Relaxed structures: amorphous Fe46Co32B15Zr7

A learned potential made each cell by melting and quenching, and DFT then relaxed it at 0 K.

A cell of the glass, with its volume free (B15Co31Fe45Zr7), relaxed in r2SCAN:
98
Lattice="10.3589 0 0 0 10.3589 0 0 0 10.3589" pbc="T T T"
Fe 6.424 6.117 0.131
B 8.099 7.788 0.092
Co 1.246 9.478 0.053
Fe 9.858 3.029 0.214
Fe 1.543 1.529 0.323
Fe 5.191 8.488 0.269
Fe 1.396 6.988 0.429
Fe 1.662 4.303 0.846
Fe 3.601 0.118 0.869
Fe 9.818 0.751 1.039
Fe 7.206 3.55 1.081
Co 5.553 1.693 1.266
Zr 4.424 4.307 1.304
Zr 7.406 10.185 1.283
Zr 9.355 5.727 1.362
Fe 9.688 8.58 1.39
Co 2.969 8.377 1.652
Fe 7.21 7.653 1.894
Fe 2.943 2.143 1.991
Fe 4.803 6.886 2.011
Co 1.566 0.115 2.353
Co 8.417 2.207 2.455
Co 0.562 2.686 2.495
Fe 2.433 6.065 2.546
Co 5.229 9.306 2.542
Fe 6.637 5.386 2.557
B 2.393 3.934 2.858
Fe 0.967 8.097 3.053
Co 5.983 3.165 3.191
Co 4.36 1.067 3.449
B 3.905 3.181 3.517
B 7.172 9.181 3.553
Fe 8.855 7.774 3.689
Fe 6.685 0.844 3.755
B 9.491 3.386 3.775
Fe 0.658 4.835 3.834
Co 8.556 5.335 3.774
Zr 9.587 0.225 3.905
Co 3.755 7.861 3.886
Fe 4.39 5.347 3.993
Fe 6.293 7.309 4.029
Co 2.213 1.776 4.336
Co 2.48 9.709 4.352
Fe 7.732 2.798 4.718
Co 2.665 4.106 4.9
Fe 5.232 9.491 4.88
B 9.95 6.36 5.045
Fe 6.447 4.973 5.111
Fe 5.012 2.816 5.309
Zr 2.048 6.855 5.371
Fe 0.18 2.491 5.467
Co 10.255 8.493 5.496
Co 7.443 9.145 5.616
Fe 9.182 4.418 5.772
Co 3.933 0.737 5.931
Fe 7.953 6.705 5.89
Fe 4.968 7.253 5.999
Co 1.367 0.394 6.249
Fe 6.723 1.158 6.318
B 8.493 2.366 6.534
Fe 4.354 4.946 6.633
Fe 3.185 8.96 6.67
Fe 9.343 0.476 6.832
Co 2.904 2.59 6.773
Zr 1.335 4.598 7.046
B 6.3 5.962 7.046
Co 10.052 6.551 7.123
Fe 7.143 3.899 7.176
B 6.709 7.823 7.261
B 1.059 2.099 7.353
Fe 8.828 8.483 7.41
Fe 5.341 9.605 7.428
B 7.46 10.004 7.561
Co 5.054 2.048 7.746
B 9.048 4.966 7.747
Co 3.01 6.775 7.836
Co 9.674 3.036 7.946
Fe 0.984 8.817 7.914
Fe 2.835 0.587 8.378
Co 7.806 6.481 8.485
B 1.178 6.706 8.497
Co 5.232 7.016 8.504
B 5.994 5.11 8.556
Fe 0.282 0.929 8.833
Co 3.848 4.555 8.859
Zr 7.752 1.634 9.073
Co 1.621 3.15 9.075
Co 6.916 8.781 9.127
Co 0.015 5.161 9.307
B 2.094 5.43 9.329
Fe 3.229 8.687 9.29
Fe 9.867 7.527 9.445
Fe 9.105 9.691 9.442
Fe 5.29 0.438 9.542
Fe 8.064 4.357 9.461
Co 5.849 3.379 9.556
Fe 3.706 2.349 9.895
Co 3.636 6.467 10.344

A cell of the glass, with its volume free (B15Co33Fe47Zr7), relaxed in r2SCAN:
102
Lattice="10.4904 0 0 0 10.4904 0 0 0 10.4904" pbc="T T T"
Fe 3.767 4.74 0.026
Fe 10.245 7.912 0.123
Fe 2.912 2.412 0.321
Co 6.181 4.868 0.398
Fe 2.259 6.755 0.631
Fe 8.87 1.037 0.743
Co 1.942 0.374 0.849
Co 0.451 2.226 0.763
B 10.404 9.986 0.813
Co 8.032 6.899 0.93
Fe 3.511 8.782 1.195
Zr 8.931 4.036 1.42
Co 1.581 4.26 1.393
Fe 6.755 2.253 1.52
Fe 4.964 6.642 1.568
Zr 4.587 0.634 1.708
B 3.227 5.43 2.012
Fe 0.297 6.165 2.017
B 5.469 8.742 2.047
Fe 1.203 8.757 1.984
Fe 7.122 10.01 1.992
Fe 4.404 3.683 2.195
Fe 9.256 8.855 2.402
Fe 6.701 4.988 2.63
Fe 0.233 0.583 2.659
Fe 2.29 2.323 2.722
B 2.329 0.283 2.833
Co 2.669 7.086 2.981
Fe 8.691 1.568 3.189
Fe 6.797 7.646 3.229
B 4.369 8.055 3.204
B 7.287 3.002 3.254
Fe 0.122 3.328 3.282
Fe 8.807 6.306 3.353
Co 2.056 4.824 3.633
Co 6.187 1.244 3.781
B 0.408 9.335 3.9
Fe 0.604 7.243 4.035
Co 2.66 9.226 3.967
Co 5.238 9.588 4.075
B 3.564 3.41 4.239
Fe 3.786 1.208 4.305
B 10.457 5.188 4.307
Zr 4.613 5.81 4.285
Fe 5.668 3.413 4.354
Fe 8.447 4.081 4.4
Co 7.554 9.901 4.387
B 7.16 5.845 4.517
B 10.142 2.082 4.822
Co 9.154 8.306 4.785
Fe 1.473 0.696 4.856
Co 9.74 0.098 4.993
Fe 1.679 3.066 5.124
Co 3.95 7.985 5.504
Zr 7.769 1.776 5.83
Fe 1.123 8.765 5.791
Fe 8.925 5.943 5.854
Co 10.135 3.84 6.015
Zr 1.772 6.067 6.103
Zr 6.889 7.745 6.145
Fe 4.93 2.004 6.199
Fe 6.528 4.704 6.181
Co 3.46 10.131 6.185
Fe 3.825 4.076 6.309
Fe 5.798 10.304 6.313
B 9.868 7.625 6.541
Fe 2.619 1.717 6.861
Fe 10.442 1.679 6.989
Fe 4.613 6.288 7.105
Co 9.191 9.623 7.115
Co 1.525 3.78 7.452
Fe 1.359 10.257 7.526
Fe 8.28 3.75 7.585
B 7.635 5.808 7.634
Fe 2.88 8.294 7.661
Fe 10.107 5.584 7.885
Co 5.099 8.588 8
Co 0.513 8.025 8.125
Fe 6.17 2.12 8.16
B 3.49 4.927 8.301
Co 7.07 9.769 8.326
Co 3.717 2.985 8.539
Co 5.84 4.575 8.46
Fe 8.761 7.583 8.515
Fe 8.486 1.173 8.554
Fe 2.04 6.377 8.809
Zr 3.978 0.31 8.959
Co 1.471 1.721 9.042
Co 6.637 7.026 9.123
Fe 9.912 3.157 9.263
Co 10.318 10.473 9.336
Co 4.424 6.625 9.442
Co 1.641 4.162 9.633
Fe 8.208 5.273 9.569
B 3.663 8.406 9.657
Co 7.525 2.99 9.87
Fe 1.75 9.119 9.876
Co 6.624 0.665 10.2
Co 10.432 5.645 10.225
Co 5.193 2.707 10.344
Co 8.257 9.236 10.386
Fe 5.71 8.834 10.48

A cell of the glass, with its volume free (B15Co31Fe45Zr7), relaxed in r2SCAN:
98
Lattice="10.3664 0 0 0 10.3664 0 0 0 10.3664" pbc="T T T"
Co 8.937 3.43 0.097
Fe 8.716 8.783 0.14
Co 5.361 6.62 0.241
Co 2.603 1.15 0.357
B 4.15 8.297 0.482
Fe 0.609 0.147 0.807
Zr 8.207 6.321 0.759
Co 4.741 10.322 0.798
Fe 0.695 2.757 0.913
Fe 4.139 4.63 0.86
Zr 0.759 7.74 0.995
B 10.093 4.649 1.319
Fe 1.744 5.087 1.372
Fe 7.094 9.922 1.617
B 9.135 10.028 1.765
Fe 2.973 2.951 1.887
Zr 6.304 2.195 1.994
Fe 5.626 8.06 2.069
Fe 2.778 9.538 2.14
B 3.861 1.13 2.236
Fe 5.931 5.304 2.167
Fe 3.447 6.975 2.207
Fe 9.419 1.721 2.289
Fe 8.394 4.127 2.469
Co 8.905 8.171 2.718
Co 1.632 1.305 2.79
Fe 10.075 5.967 2.923
B 1.809 5.938 3.201
Fe 0.213 9.857 3.166
Co 5.292 10.353 3.231
Fe 0.731 3.814 3.282
Fe 3.531 4.778 3.349
Co 7.59 6.243 3.526
Co 8.114 0.308 3.649
Fe 4.505 2.649 3.823
Co 1.269 7.793 3.81
Co 5.167 6.418 4.057
Co 3.774 8.567 4.082
Fe 6.448 4.156 4.19
Co 3.315 0.746 4.286
Co 8.358 2.599 4.323
B 3.089 6.624 4.415
Zr 6.705 8.535 4.574
Fe 0.12 1.573 4.694
Co 2.288 2.863 4.891
Fe 9.453 7.062 4.88
Fe 6.23 1.416 4.961
Fe 9.005 4.729 4.982
Fe 1.695 9.71 5.079
Fe 1.412 5.55 5.232
Co 9.393 9.412 5.244
B 0.494 3.709 5.424
B 2.331 7.675 5.65
Zr 4.262 4.59 6.024
Co 6.687 6.052 6.038
Fe 4.492 9.958 5.963
Co 4.297 7.42 6.099
B 2.562 0.815 6.254
Fe 8.438 0.982 6.255
Co 4.141 1.963 6.391
Fe 7.175 3.42 6.395
B 7.662 9.491 6.479
Co 9.633 2.919 6.713
Fe 0.482 8.176 6.696
Fe 0.556 0.533 6.852
Fe 8.338 7.496 6.862
Co 10.197 5.463 6.971
Fe 1.648 3.513 7.236
Fe 5.993 8.539 7.332
Fe 6.35 0.644 7.387
Fe 2.648 9.167 7.371
B 5.2 6.365 7.519
B 6.185 4.91 7.684
Zr 2.133 6.405 7.902
Co 5.602 2.826 7.987
B 3.625 3.143 8.062
B 9.475 0.853 8.226
Co 2.516 1.387 8.227
Co 8.292 5 8.212
Fe 8.073 2.288 8.436
Fe 8.322 9.534 8.352
B 9.825 3.759 8.46
Fe 4.398 0.067 8.718
Fe 6.896 6.817 8.741
Co 4.288 7.743 8.748
Co 4.324 4.986 8.811
Fe 9.688 7.198 8.801
Fe 0.421 9.568 8.903
Co 0.398 2.105 9.024
Fe 2.387 3.691 9.694
Fe 0.367 5.046 9.687
Co 6.474 1.143 9.813
Fe 6.217 8.914 9.911
Co 2.593 9.179 9.866
Co 4.421 2.437 10.02
Zr 6.54 4.12 9.999
Fe 8.816 0.874 10.338
Co 2.893 6.536 10.314

A cell of the glass, with its volume free (B15Co33Fe47Zr7), relaxed in r2SCAN:
102
Lattice="10.4927 0 0 0 10.4927 0 0 0 10.4927" pbc="T T T"
Fe 9.956 4.451 0.022
Co 5.748 5.618 0.018
Fe 1.373 2.511 0.066
Fe 4.364 10.013 0.1
Co 0.998 8.171 0.229
Co 8.222 8.867 0.193
Co 3.36 4.543 0.37
Fe 5.871 8.02 0.762
Fe 6.53 0.284 0.867
Fe 9.485 2.075 0.914
B 2.522 9.291 0.933
Fe 0.246 10.438 0.861
Co 5.449 3.058 1.013
B 4.557 1.263 1.069
B 1.405 4.343 1.102
B 8.606 0.067 1.317
Fe 7.908 6.359 1.255
Co 2.597 0.707 1.559
B 6.65 4.691 1.669
Fe 0.197 6.035 1.662
Zr 3.124 7.043 1.721
Co 9.793 8.317 1.956
Co 3.298 2.914 2.111
Co 8.621 4.194 2.178
Fe 0.887 2.563 2.365
Co 4.758 5.056 2.406
Fe 4.301 9.53 2.395
Fe 7.681 1.623 2.593
Fe 2.232 4.827 2.938
Fe 1.511 9.146 2.87
Co 9.734 0.362 3.006
B 1.155 0.628 3.012
Fe 5.203 1.249 2.975
B 9.435 2.534 3.052
Fe 5.45 7.28 3.129
Zr 7.324 9.256 3.063
Fe 6.198 3.376 3.29
Co 9.174 6.499 3.393
Fe 1.084 6.829 3.704
Fe 7.097 5.523 3.797
Fe 10.441 4.406 3.856
Fe 2.946 1.122 3.955
B 1.911 3.133 4.082
Fe 9.798 8.647 4.299
B 5.222 5.148 4.416
Co 3.546 6.252 4.381
Fe 3.909 3.487 4.479
Fe 0.189 1.982 4.614
Co 8.328 3.25 4.617
Fe 3.31 8.6 4.553
Fe 5.165 10.032 4.702
Co 6.828 1.259 4.801
B 8.836 5.157 4.96
B 4.789 1.68 5.149
Co 1.018 10.306 5.076
Co 8.881 0.461 5.224
Co 8.006 7.238 5.371
Co 5.683 7.285 5.467
Fe 6.095 3.424 5.653
Fe 1.359 7.982 5.672
Zr 1.898 4.98 5.922
Co 10.089 6.405 5.88
Co 1.931 2.298 6.022
Fe 7.207 9.305 5.997
Fe 3.303 0.389 6.17
Fe 10.058 3.646 6.381
Co 4.854 5.283 6.384
Co 7.707 5.174 6.603
Fe 9.843 9.037 6.629
Co 5.784 0.763 6.834
Fe 3.355 7.089 6.784
Co 4.686 8.934 6.8
Fe 10.394 1.029 7.069
Zr 4.127 2.791 7.413
Zr 7.849 2.53 7.466
Fe 1.854 9.509 7.461
Co 8.274 10.455 7.654
Fe 8.438 7.433 7.832
Fe 10.225 5.322 8.103
Co 5.963 6.75 8.07
Fe 0.732 7.502 8.096
Co 1.798 1.556 8.195
B 2.033 5.981 8.153
Co 6.083 4.243 8.254
Co 3.971 0.163 8.396
Fe 1.706 3.866 8.546
Fe 3.869 5.257 8.589
Zr 6.365 9.329 8.836
Co 9.996 2.815 8.861
Fe 7.973 5.29 9.09
Fe 10.074 9.456 9.063
Zr 3.468 7.871 9.292
Fe 5.87 1.622 9.38
B 0.128 1.038 9.546
B 4.869 3.694 9.705
Co 8.51 0.799 9.77
B 7.257 7.15 9.795
Fe 2.038 10.448 9.771
Co 3.589 2.064 10.04
Fe 9.561 6.969 10.011
Fe 1.5 5.907 10.082
Fe 7.549 3.342 10.489
